Relaxed surfaces of Se3PoZn4 (I-42m)

Miller indices refer to the conventional cell with roughly a = 5.8 Å, c = 11.6 Å. A slab's termination, or an adsorbate's site, needn't be the most stable one. Unless it was free, the lattice is the bulk crystal's, which may come from another functional.

A (110) slab (3 Po, 9 Se and 12 Zn atoms), relaxed in r2SCAN with the first 8 atoms held:
24
Lattice="7.1327 0 0 -2.3627 6.7301 0 0 0 24.7503" pbc="T T F"
Se 0 0 11.275
Zn -0.138 2.456 11.275
Po 2.385 3.365 11.275
Zn 2.407 6.047 11.275
Zn -1.112 5.844 13.198
Se 3.566 0 13.337
Se -1.181 3.365 13.337
Zn 3.636 2.479 13.476
Po -2.251 6.651 6.816
Se 2.42 3.34 7.034
Zn 0.346 2.397 7.734
Zn 2.623 5.609 7.734
Zn 3.606 2.5 8.987
Zn -1.206 5.911 9.212
Se 3.528 0.03 9.262
Se 5.91 3.392 9.262
Po 7.106 0.019 15.376
Zn -0.005 2.701 15.439
Se 2.377 3.371 15.428
Zn 2.22 5.84 15.439
Zn 3.923 2.275 16.939
Zn -0.76 5.594 17.087
Se -1.1 3.276 17.549
Se 1.314 6.683 17.549

A (102) slab (5 Po, 15 Se and 20 Zn atoms), relaxed in r2SCAN:
40
Lattice="5.833 0 0 0 16.4788 0 0 0 22.7886" pbc="T T F"
Po 0.04 4.115 6.866
Se 0.032 8.196 7.211
Se 0.056 12.445 7.209
Se 5.795 16.386 7.191
Zn 4.91 10.328 7.71
Zn 4.678 1.937 7.797
Zn 4.58 6.258 7.773
Zn 4.673 14.382 7.878
Zn 1.436 16.464 9.138
Zn 1.366 4.082 9.241
Se 2.8 2.049 9.304
Zn 1.275 8.08 9.31
Po 2.8 10.304 9.3
Zn 1.222 12.496 9.349
Se 2.801 6.124 9.38
Se 2.8 14.409 9.388
Zn 4.172 2.157 11.342
Se 5.748 4.094 11.305
Zn 4.367 6.165 11.317
Se 5.76 8.22 11.394
Zn 4.172 14.283 11.446
Po 5.769 16.459 11.394
Zn 4.367 10.275 11.472
Se 5.748 12.346 11.484
Se 2.8 2.032 13.401
Zn 1.222 3.945 13.44
Se 2.801 10.316 13.409
Po 2.8 6.136 13.488
Zn 1.275 8.36 13.478
Zn 1.366 12.358 13.548
Se 2.8 14.391 13.485
Zn 1.436 16.455 13.651
Zn 4.673 2.058 14.91
Zn 4.58 10.182 15.016
Zn 4.678 14.503 14.992
Zn 4.91 6.112 15.078
Se 5.795 0.055 15.598
Se 0.056 3.995 15.58
Se 0.032 8.244 15.578
Po 0.04 12.325 15.922

A (001) slab (3 Po, 9 Se and 12 Zn atoms), relaxed in r2SCAN with the first 14 atoms held:
24
Lattice="5.833 0 0 0 5.833 0 0 0 31.7579" pbc="T T F"
Po 0 0 11.437
Se 2.916 2.916 11.437
Zn 1.556 1.556 12.969
Zn 4.276 4.276 12.969
Se 2.916 0 14.346
Se 0 2.916 14.346
Zn 4.473 1.36 15.723
Zn 1.36 4.473 15.723
Se 0 0 17.256
Po 2.916 2.916 17.256
Zn 1.36 1.36 18.789
Zn 4.473 4.473 18.789
Se 2.916 0 20.165
Se 0 2.916 20.165
Zn 1.372 1.372 8.369
Se 5.713 3.058 8.454
Se 3.058 5.713 8.454
Zn 4.291 1.56 9.879
Zn 1.56 4.291 9.879
Zn 4.331 1.508 21.56
Zn 1.508 4.331 21.56
Se 3.106 3.106 22.989
Zn 1.526 1.526 23.296
Po 5.59 5.59 23.314
